Relaxed structures: P4/mmm MnIr(110) on Pnma Bi2S3(100)

3 cells of MnIr(110) on 1 of Bi2S3(100), with [1-10] along [010]; the film is strained by +3.3% and +2.9% in the plane and −3.4% along its normal. The learned potential PET-MAD placed the film on the substrate, for up to three pairs of terminations. DFT then relaxed up to 6 Å on each side of the interface, with the rest of the substrate held and the rest of the film rigid, and the same atoms of each slab alone.

The interface (16 Bi, 18 Ir, 18 Mn and 24 S atoms), relaxed in r2SCAN+rVV10:
76
Lattice="3.9862 0 0 0 11.1017 0 0 0 48" pbc="T T F"
S 0.989 2.112 7.107
Bi 2.981 0.486 7.865
S 2.98 5.05 8.065
S 0.99 9.658 9.086
Bi 0.987 3.841 9.279
Bi 2.984 7.551 9.853
S 2.982 1.465 10.209
S 0.989 6.193 11.034
Bi 0.99 10.809 11.44
S 2.984 9.006 12.084
S 0.997 3.408 12.899
Bi 2.99 5.189 13.512
S 2.99 0.631 13.948
S 0.997 6.979 14.78
Bi 0.997 1.936 15.171
Bi 2.99 9.166 15.503
S 2.99 4.123 15.894
S 0.997 10.471 16.725
Bi 0.997 5.913 17.162
S 2.99 7.694 17.775
S 0.997 2.143 18.588
Bi 2.99 0.362 19.201
S 2.99 4.92 19.638
S 0.997 9.674 20.47
Bi 0.997 3.615 20.861
Bi 2.99 7.487 21.192
S 2.99 1.428 21.584
S 0.997 6.182 22.415
Bi 0.997 10.739 22.852
S 2.99 8.958 23.465
S 2.918 5.284 25.11
Bi 0.934 7.066 25.299
S 1.298 10.212 26.006
S 0.863 2.63 26.671
Bi 3.509 0.277 27.4
Bi 3.103 4.328 27.634
S 0.822 6.573 27.869
Bi 3.036 8.472 29.148
S 0.969 0.281 29.994
S 0.915 4.011 30.067
Mn 0.944 9.468 31.442
Ir 2.958 0.246 31.456
Mn 0.951 2.134 31.494
Ir 2.938 4.007 31.519
Mn 0.95 5.898 31.481
Ir 2.936 7.661 31.582
Ir 0.951 0.279 33.344
Mn 2.942 2.11 33.349
Ir 0.941 3.95 33.376
Mn 2.938 5.788 33.403
Ir 0.944 7.671 33.351
Mn 2.939 9.551 33.367
Ir 2.939 0.269 35.263
Mn 0.946 2.11 35.253
Ir 2.936 3.957 35.275
Mn 0.946 5.818 35.258
Ir 2.937 7.672 35.261
Mn 0.946 9.522 35.251
Ir 0.945 0.266 37.14
Mn 2.938 2.116 37.14
Ir 0.945 3.966 37.14
Mn 2.938 5.817 37.14
Ir 0.945 7.667 37.14
Mn 2.938 9.517 37.14
Ir 2.938 0.266 39.004
Mn 0.945 2.116 39.004
Ir 2.938 3.966 39.004
Mn 0.945 5.817 39.004
Ir 2.938 7.667 39.004
Mn 0.945 9.517 39.004
Ir 0.945 0.266 40.868
Mn 2.938 2.116 40.868
Ir 0.945 3.966 40.868
Mn 2.938 5.817 40.868
Ir 0.945 7.667 40.868
Mn 2.938 9.517 40.868

The strained slab of P4/mmm MnIr(110) alone (18 Ir and 18 Mn atoms), relaxed in r2SCAN+rVV10:
36
Lattice="3.9862 0 0 0 11.1017 0 0 0 22.4" pbc="T T F"
Mn 0.993 2.086 6.447
Mn 0.993 5.786 6.447
Mn 0.993 9.487 6.447
Ir 2.987 0.235 6.588
Ir 2.987 3.935 6.588
Ir 2.987 7.636 6.588
Ir 0.993 0.235 8.344
Ir 0.993 3.936 8.344
Ir 0.993 7.636 8.344
Mn 2.986 2.085 8.377
Mn 2.986 5.786 8.377
Mn 2.986 9.486 8.377
Mn 0.993 2.085 10.242
Mn 0.993 5.786 10.242
Mn 0.993 9.486 10.242
Ir 2.986 0.235 10.258
Ir 2.986 3.935 10.258
Ir 2.986 7.636 10.258
Ir 0.993 0.235 12.132
Mn 2.986 2.085 12.132
Ir 0.993 3.936 12.132
Mn 2.986 5.786 12.132
Ir 0.993 7.636 12.132
Mn 2.986 9.486 12.132
Ir 2.986 0.235 13.996
Mn 0.993 2.085 13.996
Ir 2.986 3.936 13.996
Mn 0.993 5.786 13.996
Ir 2.986 7.636 13.996
Mn 0.993 9.486 13.996
Ir 0.993 0.235 15.86
Mn 2.986 2.085 15.86
Ir 0.993 3.936 15.86
Mn 2.986 5.786 15.86
Ir 0.993 7.636 15.86
Mn 2.986 9.486 15.86
